Relaxed structures from a DFT study of P at the Σ9 (221)[1-10] symmetric tilt grain boundary in fcc Cu

They can include metastable forms and reference structures, such as a clean host or a free molecule. Learned potentials proposed many of the starting structures, and made any amorphous part.

A periodic cell (Cu159P), relaxed in r2SCAN with the first 24 atoms held:
160
Lattice="5.0567 7.5851 0 -5.0567 7.5851 0 0 0 24.3459" pbc="T T T"
Cu 0 0.867 0.545
Cu -2.528 8.452 0.545
Cu 0 8.452 0.545
Cu 2.528 8.452 0.545
Cu -1.264 2.915 1.049
Cu 1.264 2.915 1.049
Cu -1.264 10.5 1.049
Cu 1.264 10.5 1.049
Cu -2.529 5.087 1.557
Cu 0 5.087 1.557
Cu 2.529 5.087 1.557
Cu 0 12.672 1.557
Cu -3.793 8.88 22.789
Cu -1.264 8.88 22.789
Cu 1.264 8.88 22.789
Cu 3.793 8.88 22.789
Cu -2.529 6.708 23.297
Cu 0 6.707 23.297
Cu 2.529 6.708 23.297
Cu 0 14.293 23.297
Cu -1.264 4.66 23.801
Cu 1.264 4.66 23.801
Cu -1.264 12.245 23.801
Cu 1.264 12.245 23.801
Cu -3.789 7.143 2.219
Cu -1.262 7.145 2.223
Cu 1.267 7.143 2.219
Cu 3.796 7.142 2.219
Cu 0.007 1.676 2.86
Cu -2.521 9.262 2.863
Cu 0.006 9.261 2.861
Cu 2.536 9.261 2.859
Cu -1.257 3.813 3.383
Cu 1.271 3.814 3.386
Cu -1.257 11.398 3.387
Cu 1.271 11.397 3.385
Cu -2.522 5.905 3.99
Cu 0.008 5.906 3.99
Cu 2.535 5.905 3.993
Cu 0.009 13.489 3.993
Cu -3.781 7.997 4.622
Cu -1.254 7.997 4.635
Cu 1.274 7.997 4.621
Cu 3.804 7.996 4.622
Cu 0.013 2.542 5.19
Cu -2.514 10.129 5.195
Cu 0.012 10.127 5.194
Cu 2.541 10.128 5.189
Cu -1.251 4.654 5.77
Cu 1.279 4.651 5.779
Cu -1.25 12.236 5.782
Cu 1.277 12.234 5.779
Cu -2.517 6.735 6.407
Cu 0.02 6.737 6.406
Cu 2.545 6.737 6.403
Cu 0.016 14.322 6.403
Cu -3.774 8.849 6.979
Cu 1.281 8.85 6.977
Cu -1.246 8.853 6.997
Cu 3.811 8.85 6.98
Cu 0.015 3.396 7.55
Cu 2.55 10.981 7.55
Cu -2.512 10.979 7.568
Cu 0.019 10.978 7.568
Cu -1.244 5.487 8.181
Cu 1.295 5.479 8.199
Cu -1.243 13.064 8.197
Cu 1.273 13.061 8.2
Cu -5.033 7.579 8.784
Cu -2.508 7.583 8.793
Cu 0.023 7.584 8.792
Cu 2.551 7.58 8.782
Cu -1.239 2.129 9.315
Cu 1.268 2.126 9.305
Cu -1.241 9.719 9.325
Cu 1.309 9.709 9.303
Cu -2.503 4.252 9.953
Cu 0.026 4.254 9.954
Cu 2.568 4.253 10.015
Cu 0.012 11.833 10.021
Cu -3.757 6.316 10.613
Cu -1.239 6.314 10.606
Cu 1.279 6.323 10.611
Cu 3.818 6.342 10.6
Cu 0.033 0.886 11.135
Cu 2.563 8.47 11.135
Cu -2.497 8.484 11.16
Cu 0.032 8.488 11.161
Cu -1.231 2.936 11.627
Cu 1.266 2.94 11.63
P -1.239 10.428 11.618
Cu 1.33 10.523 11.63
Cu -2.511 6.695 12.718
Cu 0.009 6.695 12.718
Cu 2.541 6.702 12.71
Cu 0.013 14.289 12.71
Cu -1.251 12.198 13.084
Cu -1.251 4.652 13.243
Cu 1.257 4.665 13.246
Cu 1.298 12.249 13.243
Cu 0.016 2.474 13.734
Cu -2.51 10.05 13.702
Cu 0.021 10.048 13.694
Cu 2.554 10.058 13.734
Cu -3.778 8.007 14.388
Cu -1.249 7.99 14.411
Cu 1.28 8.006 14.388
Cu 3.808 8.005 14.395
Cu -2.516 5.894 15.047
Cu 0.013 5.894 15.048
Cu 2.555 5.875 15.008
Cu 0.001 13.459 15.007
Cu -1.251 11.339 15.52
Cu 1.281 3.748 15.553
Cu -1.25 3.756 15.571
Cu 1.275 11.332 15.55
Cu -2.515 9.254 16.149
Cu 0.011 9.255 16.148
Cu 0.01 1.662 16.163
Cu 2.544 9.247 16.164
Cu -3.79 7.157 16.786
Cu -1.254 7.161 16.807
Cu 1.282 7.157 16.787
Cu 3.803 7.153 16.787
Cu -2.521 5.032 17.368
Cu 0.014 5.032 17.369
Cu 2.541 5.028 17.351
Cu 0.009 12.613 17.351
Cu 1.273 2.924 17.943
Cu -1.254 10.513 17.936
Cu 1.274 10.509 17.942
Cu -1.254 2.924 17.95
Cu 0.007 0.839 18.571
Cu -2.524 8.426 18.566
Cu 0.011 8.426 18.565
Cu 2.537 8.423 18.573
Cu 3.801 6.315 19.147
Cu -3.787 6.318 19.152
Cu -1.256 6.317 19.159
Cu 1.275 6.318 19.152
Cu -2.522 4.19 19.726
Cu 0.008 4.19 19.727
Cu 2.535 4.191 19.718
Cu 0.007 11.775 19.718
Cu -1.259 2.1 20.358
Cu 1.268 2.102 20.357
Cu -1.26 9.686 20.351
Cu 1.269 9.686 20.357
Cu 0.004 0.011 20.96
Cu -2.524 7.598 20.959
Cu 0.006 7.597 20.958
Cu 2.534 7.595 20.961
Cu -1.26 5.462 21.487
Cu 1.269 5.462 21.485
Cu -1.26 13.046 21.482
Cu 1.268 13.047 21.485
Cu 0.001 3.346 22.13
Cu -2.527 10.933 22.125
Cu 0.001 10.933 22.125
Cu 2.53 10.931 22.129

A periodic cell (Cu159P), relaxed in r2SCAN with the first 24 atoms held:
160
Lattice="5.0567 7.5851 0 -5.0567 7.5851 0 0 0 24.3459" pbc="T T T"
Cu 0 0.867 0.545
Cu -2.528 8.452 0.545
Cu 0 8.452 0.545
Cu 2.528 8.452 0.545
Cu -1.264 2.915 1.049
Cu 1.264 2.915 1.049
Cu -1.264 10.5 1.049
Cu 1.264 10.5 1.049
Cu -2.529 5.087 1.557
Cu 0 5.087 1.557
Cu 2.529 5.087 1.557
Cu 0 12.672 1.557
Cu -3.793 8.88 22.789
Cu -1.264 8.88 22.789
Cu 1.264 8.88 22.789
Cu 3.793 8.88 22.789
Cu -2.529 6.708 23.297
Cu 0 6.707 23.297
Cu 2.529 6.708 23.297
Cu 0 14.293 23.297
Cu -1.264 4.66 23.801
Cu 1.264 4.66 23.801
Cu -1.264 12.245 23.801
Cu 1.264 12.245 23.801
Cu -3.789 7.136 2.215
Cu -1.262 7.135 2.214
Cu 1.267 7.135 2.215
Cu 3.795 7.134 2.214
Cu 0.005 1.664 2.857
Cu 0.007 9.248 2.857
Cu 2.535 9.247 2.857
Cu -2.522 9.25 2.857
Cu -1.26 3.796 3.382
Cu 1.269 3.798 3.384
Cu -1.257 11.382 3.384
Cu 1.272 11.38 3.382
Cu -2.521 5.882 3.988
Cu 0.005 5.884 3.985
Cu 2.536 5.884 3.987
Cu 0.009 13.469 3.985
Cu -3.78 7.972 4.615
Cu -1.255 7.971 4.613
Cu 1.275 7.971 4.618
Cu 3.804 7.97 4.618
Cu 0.012 2.514 5.186
Cu -2.517 10.102 5.186
Cu 0.013 10.099 5.186
Cu 2.54 10.098 5.186
Cu -1.25 4.614 5.771
Cu 1.277 4.619 5.772
Cu -1.251 12.205 5.772
Cu 1.275 12.198 5.771
Cu -2.512 6.696 6.398
Cu 0.015 6.696 6.391
Cu 2.544 6.699 6.402
Cu 0.017 14.281 6.393
Cu -3.78 8.809 6.965
Cu -1.245 8.807 6.965
Cu 1.282 8.813 6.973
Cu 3.808 8.813 6.973
Cu 2.545 10.935 7.546
Cu 0.02 3.351 7.553
Cu -2.511 10.934 7.552
Cu 0.015 10.934 7.554
Cu -1.243 5.428 8.189
Cu 1.289 5.426 8.192
Cu -1.248 13.011 8.193
Cu 1.282 13.012 8.191
Cu -2.508 7.518 8.764
Cu 0.047 7.511 8.753
Cu 2.55 7.529 8.781
Cu -0.002 15.099 8.755
Cu -1.246 2.087 9.307
Cu 1.272 2.083 9.292
Cu -1.225 9.663 9.292
Cu 1.292 9.67 9.307
Cu -2.503 4.187 9.97
Cu 0.037 4.186 9.989
Cu 2.554 4.205 9.992
Cu 0.012 11.767 9.989
Cu -3.784 6.22 10.625
Cu -1.224 6.224 10.624
Cu 1.293 6.25 10.623
Cu 3.816 6.252 10.623
P -2.502 8.421 10.927
Cu 0.025 0.821 11.083
Cu 0.041 8.402 11.085
Cu 2.561 8.431 11.108
Cu -1.224 2.875 11.649
Cu 1.281 10.459 11.648
Cu 1.321 2.792 11.666
Cu -1.263 10.371 11.664
Cu 0.046 6.728 12.74
Cu 2.543 6.718 12.724
Cu -2.51 6.896 12.655
Cu -0.016 14.317 12.738
Cu 1.301 12.313 13.148
Cu 1.28 4.646 13.163
Cu -1.271 4.727 13.153
Cu -1.248 12.231 13.158
Cu 0.006 2.549 13.77
Cu -2.508 10.126 13.821
Cu 0.036 10.133 13.769
Cu 2.549 10.133 13.75
Cu -3.796 8.062 14.421
Cu -1.229 8.06 14.423
Cu 1.288 8.059 14.394
Cu 3.801 8.059 14.393
Cu 0.021 5.918 15.023
Cu 2.543 5.916 15.015
Cu -2.514 5.961 14.973
Cu 0.007 13.504 15.019
Cu 1.287 11.409 15.549
Cu -1.256 3.823 15.55
Cu 1.273 3.806 15.573
Cu -1.242 11.392 15.571
Cu 0.005 1.714 16.177
Cu -2.516 9.29 16.19
Cu 0.02 9.299 16.177
Cu 2.542 9.301 16.164
Cu -3.785 7.19 16.793
Cu -1.252 7.19 16.794
Cu 1.276 7.195 16.787
Cu 3.801 7.195 16.786
Cu -2.518 5.08 17.346
Cu 0.01 5.071 17.366
Cu 2.54 5.07 17.365
Cu 0.011 12.657 17.365
Cu -1.257 2.965 17.945
Cu 1.276 10.55 17.945
Cu 1.273 2.961 17.957
Cu -1.253 10.546 17.957
Cu 0.007 0.868 18.573
Cu -2.521 8.45 18.576
Cu 0.008 8.452 18.574
Cu 2.536 8.455 18.568
Cu -3.786 6.343 19.158
Cu -1.256 6.343 19.157
Cu 1.273 6.344 19.154
Cu 3.8 6.345 19.154
Cu -2.522 4.217 19.719
Cu 0.006 4.215 19.727
Cu 2.536 4.215 19.73
Cu 0.008 11.801 19.726
Cu -1.26 2.121 20.354
Cu 1.268 2.12 20.359
Cu -1.26 9.705 20.359
Cu 1.269 9.707 20.354
Cu 0.004 0.027 20.961
Cu -2.524 7.611 20.962
Cu 0.005 7.611 20.962
Cu 2.533 7.613 20.96
Cu -1.261 5.473 21.487
Cu 1.267 5.474 21.487
Cu -1.26 13.06 21.486
Cu 1.267 13.059 21.488
Cu 0.001 3.353 22.128
Cu -2.527 10.939 22.131
Cu 0.002 10.938 22.129
Cu 2.53 10.939 22.125

A periodic cell (Cu160P), relaxed in r2SCAN with the first 24 atoms held:
161
Lattice="5.0567 7.5851 0 -5.0567 7.5851 0 0 0 24.3459" pbc="T T T"
Cu 0 0.867 0.545
Cu -2.528 8.452 0.545
Cu 0 8.452 0.545
Cu 2.528 8.452 0.545
Cu -1.264 2.915 1.049
Cu 1.264 2.915 1.049
Cu -1.264 10.5 1.049
Cu 1.264 10.5 1.049
Cu -2.529 5.087 1.557
Cu 0 5.087 1.557
Cu 2.529 5.087 1.557
Cu 0 12.672 1.557
Cu -3.793 8.88 22.789
Cu -1.264 8.88 22.789
Cu 1.264 8.88 22.789
Cu 3.793 8.88 22.789
Cu -2.529 6.708 23.297
Cu 0 6.707 23.297
Cu 2.529 6.708 23.297
Cu 0 14.293 23.297
Cu -1.264 4.66 23.801
Cu 1.264 4.66 23.801
Cu -1.264 12.245 23.801
Cu 1.264 12.245 23.801
Cu -3.79 7.138 2.201
Cu -1.261 7.141 2.2
Cu 1.268 7.14 2.199
Cu 3.797 7.137 2.199
Cu 0.006 1.669 2.833
Cu -2.524 9.257 2.848
Cu 0.007 9.258 2.849
Cu 2.538 9.259 2.848
Cu -1.257 3.807 3.365
Cu 1.272 3.807 3.364
Cu -1.256 11.388 3.376
Cu 1.272 11.389 3.376
Cu -2.523 5.9 3.964
Cu 0.008 5.905 3.96
Cu 2.54 5.899 3.963
Cu 0.008 13.478 3.973
Cu -3.787 7.985 4.591
Cu -1.257 7.995 4.595
Cu 1.28 7.996 4.593
Cu 3.808 7.985 4.589
Cu 0.014 2.517 5.137
Cu -2.521 10.117 5.171
Cu 0.014 10.117 5.177
Cu 2.548 10.118 5.171
Cu -1.25 4.645 5.723
Cu 1.281 4.643 5.722
Cu -1.252 12.22 5.757
Cu 1.281 12.221 5.758
Cu 0.017 6.747 6.347
Cu -2.519 6.734 6.355
Cu 2.554 6.734 6.353
Cu 0.017 14.305 6.372
Cu -3.773 8.82 6.943
Cu 3.81 8.819 6.941
Cu -1.253 8.845 6.956
Cu 1.29 8.845 6.955
Cu 0.018 3.341 7.433
Cu -2.523 10.958 7.526
Cu 0.019 10.963 7.54
Cu 2.559 10.96 7.528
Cu -1.256 5.495 8.089
Cu 1.298 5.495 8.087
Cu -1.24 13.059 8.155
Cu 1.283 13.059 8.157
Cu 0.023 7.588 8.734
Cu -5.035 7.555 8.754
Cu -2.508 7.562 8.754
Cu 2.553 7.562 8.752
Cu -1.247 2.073 9.276
Cu 1.297 2.072 9.279
Cu -1.242 9.698 9.304
Cu 1.293 9.699 9.305
Cu 0.028 4.148 9.653
Cu -2.518 4.231 9.895
Cu 2.575 4.227 9.891
Cu 0.029 11.822 9.941
Cu 1.324 6.346 10.534
Cu -1.269 6.352 10.535
Cu -3.776 6.301 10.597
Cu 3.829 6.296 10.597
Cu 0.034 0.879 11.118
Cu -2.499 8.465 11.129
Cu 0.033 8.481 11.114
Cu 2.565 8.459 11.127
Cu -1.283 2.917 11.621
Cu 1.341 2.924 11.622
Cu -1.227 10.522 11.625
Cu 1.288 10.521 11.627
P 0.021 4.817 11.7
Cu -2.532 6.707 12.735
Cu 2.563 6.703 12.732
Cu 0.015 14.293 12.72
Cu 0.014 6.79 12.791
Cu -1.215 12.229 13.263
Cu 1.25 12.231 13.264
Cu -1.351 4.622 13.429
Cu 1.387 4.623 13.432
Cu 0.022 10.017 13.725
Cu 0.022 2.454 13.774
Cu -2.49 10.027 13.751
Cu 2.533 10.029 13.752
Cu -3.78 8.005 14.425
Cu 3.811 8.006 14.421
Cu -1.256 7.997 14.454
Cu 1.29 7.996 14.453
Cu -2.538 5.91 15.099
Cu 0.013 5.894 15.121
Cu 2.569 5.91 15.1
Cu 0.014 13.488 15.061
Cu -1.252 11.33 15.574
Cu 1.278 11.329 15.573
Cu -1.254 3.736 15.657
Cu 1.282 3.734 15.657
Cu 0.012 1.656 16.204
Cu -2.516 9.242 16.203
Cu 2.543 9.243 16.202
Cu 0.013 9.254 16.193
Cu -3.786 7.163 16.838
Cu -1.255 7.163 16.848
Cu 1.277 7.163 16.848
Cu 3.808 7.164 16.837
Cu -2.522 5.03 17.407
Cu 0.01 5.031 17.426
Cu 2.543 5.03 17.407
Cu 0.011 12.613 17.376
Cu -1.253 2.915 18
Cu 1.273 2.915 18
Cu -1.257 10.511 17.97
Cu 1.278 10.51 17.969
Cu 0.008 0.836 18.608
Cu -2.521 8.424 18.607
Cu 0.008 8.432 18.602
Cu 2.537 8.425 18.608
Cu -3.788 6.312 19.179
Cu -1.258 6.318 19.187
Cu 1.273 6.318 19.187
Cu 3.803 6.313 19.178
Cu 0.007 11.772 19.738
Cu -2.521 4.189 19.752
Cu 0.007 4.19 19.76
Cu 2.535 4.188 19.753
Cu -1.259 2.1 20.388
Cu 1.268 2.1 20.387
Cu -1.259 9.688 20.375
Cu 1.27 9.689 20.376
Cu 0.004 0.007 20.976
Cu -2.526 7.594 20.976
Cu 0.004 7.597 20.976
Cu 2.534 7.594 20.977
Cu -1.262 5.463 21.503
Cu 1.269 5.462 21.503
Cu -1.259 13.044 21.497
Cu 1.266 13.044 21.497
Cu 0.002 3.346 22.148
Cu -2.526 10.93 22.145
Cu 0.001 10.93 22.141
Cu 2.529 10.93 22.146

A periodic cell (Cu159P), relaxed in r2SCAN with the first 24 atoms held:
160
Lattice="5.0567 7.5851 0 -5.0567 7.5851 0 0 0 24.3459" pbc="T T T"
Cu 0 0.867 0.545
Cu -2.528 8.452 0.545
Cu 0 8.452 0.545
Cu 2.528 8.452 0.545
Cu -1.264 2.915 1.049
Cu 1.264 2.915 1.049
Cu -1.264 10.5 1.049
Cu 1.264 10.5 1.049
Cu -2.529 5.087 1.557
Cu 0 5.087 1.557
Cu 2.529 5.087 1.557
Cu 0 12.672 1.557
Cu -3.793 8.88 22.789
Cu -1.264 8.88 22.789
Cu 1.264 8.88 22.789
Cu 3.793 8.88 22.789
Cu -2.529 6.708 23.297
Cu 0 6.707 23.297
Cu 2.529 6.708 23.297
Cu 0 14.293 23.297
Cu -1.264 4.66 23.801
Cu 1.264 4.66 23.801
Cu -1.264 12.245 23.801
Cu 1.264 12.245 23.801
Cu -3.79 7.14 2.214
Cu -1.262 7.141 2.215
Cu 1.266 7.141 2.216
Cu 3.796 7.141 2.215
Cu 0.007 1.671 2.857
Cu -2.523 9.257 2.863
Cu 0.004 9.256 2.856
Cu 2.534 9.257 2.859
Cu -1.257 3.807 3.382
Cu 1.274 3.807 3.384
Cu -1.259 11.391 3.382
Cu 1.271 11.391 3.382
Cu -2.521 5.901 3.983
Cu 0.008 5.899 3.986
Cu 2.536 5.901 3.984
Cu 0.008 13.483 3.985
Cu -3.783 7.986 4.621
Cu -1.253 7.988 4.62
Cu 1.275 7.989 4.616
Cu 3.804 7.99 4.617
Cu 0.014 2.53 5.183
Cu -2.515 10.118 5.201
Cu 0.013 10.115 5.182
Cu 2.542 10.119 5.191
Cu -1.254 4.646 5.766
Cu 1.276 4.64 5.769
Cu -1.249 12.224 5.77
Cu 1.281 12.23 5.767
Cu -2.513 6.73 6.396
Cu 0.018 6.73 6.399
Cu 2.545 6.727 6.393
Cu 0.014 14.313 6.401
Cu -3.775 8.836 6.982
Cu -1.247 8.837 6.982
Cu 1.283 8.832 6.976
Cu 3.81 8.833 6.977
Cu -0.002 3.372 7.528
Cu 0.039 10.954 7.527
Cu -2.511 10.971 7.566
Cu 2.547 10.966 7.551
Cu -1.245 5.479 8.176
Cu 1.282 5.479 8.173
Cu -1.24 13.062 8.175
Cu 1.288 13.062 8.177
Cu -5.036 7.56 8.8
Cu -2.506 7.568 8.796
Cu 0.024 7.563 8.799
Cu 2.551 7.584 8.784
Cu -1.238 2.112 9.312
Cu 1.283 2.1 9.311
Cu -1.237 9.686 9.312
Cu 1.287 9.695 9.312
Cu 0.01 4.232 9.931
P 2.556 4.244 9.894
Cu 0.046 11.814 9.933
Cu -2.501 4.234 9.951
Cu 1.301 6.248 10.633
Cu 3.812 6.246 10.632
Cu -3.765 6.285 10.62
Cu -1.237 6.288 10.62
Cu 0.04 0.874 11.139
Cu 2.565 8.438 11.127
Cu 0.029 8.457 11.138
Cu -2.495 8.459 11.159
Cu -1.235 2.915 11.619
Cu 1.307 2.977 11.601
Cu 1.3 10.498 11.62
Cu -1.242 10.561 11.603
Cu -2.511 6.695 12.724
Cu 0.023 6.705 12.724
Cu 2.546 6.721 12.746
Cu 0.012 14.289 12.723
Cu -1.241 4.655 13.22
Cu 1.276 12.24 13.219
Cu 1.282 4.665 13.275
Cu -1.247 12.249 13.276
Cu 0.033 2.481 13.706
Cu -2.506 10.07 13.717
Cu 0.012 10.066 13.707
Cu 2.552 10.068 13.724
Cu -3.771 8.015 14.391
Cu -1.249 8.015 14.392
Cu 1.277 8.025 14.402
Cu 3.817 8.025 14.401
Cu -2.513 5.894 15.035
Cu 0.011 5.906 15.046
Cu 0.022 13.491 15.046
Cu 2.545 5.911 15.057
Cu -1.245 3.76 15.553
Cu 1.281 3.76 15.572
Cu -1.249 11.345 15.573
Cu 1.278 11.345 15.553
Cu 0.019 1.676 16.161
Cu -2.513 9.258 16.163
Cu 0.012 9.261 16.162
Cu 2.544 9.26 16.167
Cu -3.778 7.169 16.799
Cu -1.255 7.168 16.799
Cu 1.275 7.172 16.806
Cu 3.807 7.172 16.805
Cu -2.517 5.038 17.364
Cu 0.011 5.04 17.369
Cu 2.54 5.04 17.375
Cu 0.013 12.625 17.369
Cu -1.252 2.933 17.947
Cu 1.276 10.517 17.947
Cu 1.276 2.933 17.953
Cu -1.253 10.517 17.953
Cu 0.01 0.849 18.574
Cu -2.52 8.432 18.577
Cu 0.008 8.433 18.575
Cu 2.538 8.433 18.579
Cu -3.783 6.323 19.157
Cu -1.255 6.323 19.156
Cu 1.273 6.325 19.159
Cu 3.801 6.324 19.16
Cu -2.52 4.196 19.726
Cu 0.008 4.197 19.727
Cu 2.536 4.197 19.731
Cu 0.009 11.781 19.727
Cu -1.258 2.106 20.358
Cu 1.268 2.106 20.36
Cu -1.259 9.691 20.361
Cu 1.269 9.691 20.36
Cu 0.005 0.015 20.961
Cu -2.524 7.599 20.962
Cu 0.004 7.6 20.961
Cu 2.533 7.601 20.964
Cu -1.26 5.465 21.487
Cu 1.268 5.466 21.488
Cu -1.26 13.05 21.489
Cu 1.268 13.05 21.488
Cu 0.001 3.348 22.131
Cu -2.527 10.933 22.131
Cu 0.002 10.934 22.131
Cu 2.53 10.932 22.13

A periodic cell (Cu159P), relaxed in r2SCAN with the first 24 atoms held:
160
Lattice="5.0567 7.5851 0 -5.0567 7.5851 0 0 0 24.3459" pbc="T T T"
Cu 0 0.867 0.545
Cu -2.528 8.452 0.545
Cu 0 8.452 0.545
Cu 2.528 8.452 0.545
Cu -1.264 2.915 1.049
Cu 1.264 2.915 1.049
Cu -1.264 10.5 1.049
Cu 1.264 10.5 1.049
Cu -2.529 5.087 1.557
Cu 0 5.087 1.557
Cu 2.529 5.087 1.557
Cu 0 12.672 1.557
Cu -3.793 8.88 22.789
Cu -1.264 8.88 22.789
Cu 1.264 8.88 22.789
Cu 3.793 8.88 22.789
Cu -2.529 6.708 23.297
Cu 0 6.707 23.297
Cu 2.529 6.708 23.297
Cu 0 14.293 23.297
Cu -1.264 4.66 23.801
Cu 1.264 4.66 23.801
Cu -1.264 12.245 23.801
Cu 1.264 12.245 23.801
Cu -3.79 7.143 2.216
Cu -1.262 7.144 2.215
Cu 1.267 7.144 2.217
Cu 3.795 7.144 2.216
Cu 0.006 1.679 2.86
Cu -2.523 9.264 2.859
Cu 0.005 9.264 2.859
Cu 2.533 9.263 2.86
Cu -1.258 3.816 3.386
Cu 1.271 3.816 3.383
Cu -1.259 11.399 3.393
Cu 1.268 11.399 3.382
Cu -2.522 5.909 3.986
Cu 0.007 5.909 3.987
Cu 2.537 5.909 3.989
Cu 0.006 13.493 3.988
Cu -3.782 8.003 4.622
Cu -1.255 8.007 4.618
Cu 1.273 8.003 4.622
Cu 3.802 8.002 4.62
Cu 0.011 2.546 5.191
Cu -2.52 10.13 5.197
Cu 0.013 10.131 5.196
Cu 2.539 10.131 5.191
Cu -1.252 4.657 5.774
Cu 1.275 4.655 5.769
Cu -1.251 12.243 5.782
Cu 1.278 12.238 5.768
Cu 2.538 6.748 6.401
Cu -2.51 6.751 6.394
Cu 0.01 6.75 6.394
Cu 0.018 14.332 6.4
Cu -3.781 8.858 6.988
Cu -1.25 8.864 6.981
Cu 1.282 8.858 6.987
Cu 3.808 8.854 6.98
Cu 0.014 3.395 7.552
Cu -2.513 10.994 7.566
Cu 0.014 10.992 7.565
Cu 2.546 10.979 7.551
Cu -1.246 5.49 8.18
Cu 1.266 5.488 8.167
Cu -1.245 13.085 8.178
Cu 1.299 13.071 8.164
Cu -5.038 7.598 8.797
Cu -2.506 7.594 8.778
Cu 0.016 7.596 8.778
Cu 2.548 7.599 8.795
Cu 1.295 2.146 9.326
Cu -1.244 2.15 9.32
Cu -1.246 9.734 9.327
Cu 1.273 9.733 9.324
Cu -2.514 4.252 9.956
Cu 0.031 4.254 9.956
Cu 2.569 4.289 9.996
Cu 0.005 11.874 9.994
Cu -3.752 6.318 10.586
Cu -1.24 6.305 10.598
Cu 1.271 6.321 10.587
P 3.813 6.382 10.589
Cu -2.5 8.454 11.137
Cu 0.028 8.455 11.135
Cu 0.038 0.898 11.169
Cu 2.548 8.483 11.166
Cu -1.237 2.948 11.626
Cu 1.299 2.931 11.629
Cu 1.283 10.513 11.63
Cu -1.237 10.477 11.65
Cu 2.563 6.623 12.672
Cu -2.512 6.67 12.705
Cu 0.019 6.672 12.706
Cu -0.001 14.205 12.668
Cu -1.245 4.643 13.258
Cu 1.271 4.627 13.26
Cu -1.245 12.167 13.305
Cu 1.295 12.211 13.26
Cu 0.017 2.452 13.718
Cu -2.515 10.035 13.74
Cu 0.029 10.035 13.742
Cu 2.555 10.037 13.72
Cu -3.788 7.976 14.355
Cu -1.247 7.985 14.384
Cu 1.296 7.976 14.36
Cu 3.811 7.977 14.361
Cu -2.512 5.885 15.042
Cu 0.015 5.885 15.043
Cu 2.544 5.882 15.031
Cu 0.016 13.467 15.03
Cu -1.249 3.737 15.563
Cu 1.276 3.736 15.57
Cu -1.249 11.315 15.596
Cu 1.283 11.321 15.571
Cu 0.013 1.642 16.149
Cu -2.52 9.223 16.157
Cu 0.02 9.223 16.158
Cu 2.545 9.227 16.15
Cu -3.783 7.148 16.792
Cu -1.252 7.148 16.8
Cu 1.279 7.148 16.794
Cu 3.805 7.148 16.793
Cu -2.516 5.021 17.369
Cu 0.012 5.022 17.368
Cu 2.539 5.024 17.367
Cu 0.013 12.609 17.366
Cu -1.253 2.911 17.943
Cu 1.273 2.911 17.947
Cu 1.276 10.496 17.948
Cu -1.254 10.492 17.952
Cu 0.009 0.83 18.571
Cu -2.52 8.413 18.575
Cu 0.011 8.414 18.575
Cu 2.538 8.415 18.571
Cu -3.784 6.31 19.156
Cu -1.255 6.309 19.158
Cu 1.273 6.31 19.157
Cu 3.801 6.311 19.155
Cu -2.52 4.182 19.725
Cu 0.008 4.184 19.725
Cu 2.536 4.184 19.724
Cu 0.008 11.769 19.723
Cu -1.259 2.095 20.355
Cu 1.27 2.095 20.358
Cu -1.259 9.68 20.36
Cu 1.27 9.68 20.358
Cu 0.004 0.006 20.961
Cu -2.524 7.591 20.963
Cu 0.005 7.592 20.963
Cu 2.533 7.593 20.961
Cu -1.26 5.459 21.487
Cu 1.268 5.459 21.486
Cu -1.26 13.045 21.486
Cu 1.268 13.043 21.486
Cu 0.001 3.345 22.127
Cu -2.527 10.931 22.129
Cu 0.002 10.93 22.127
Cu 2.531 10.929 22.128
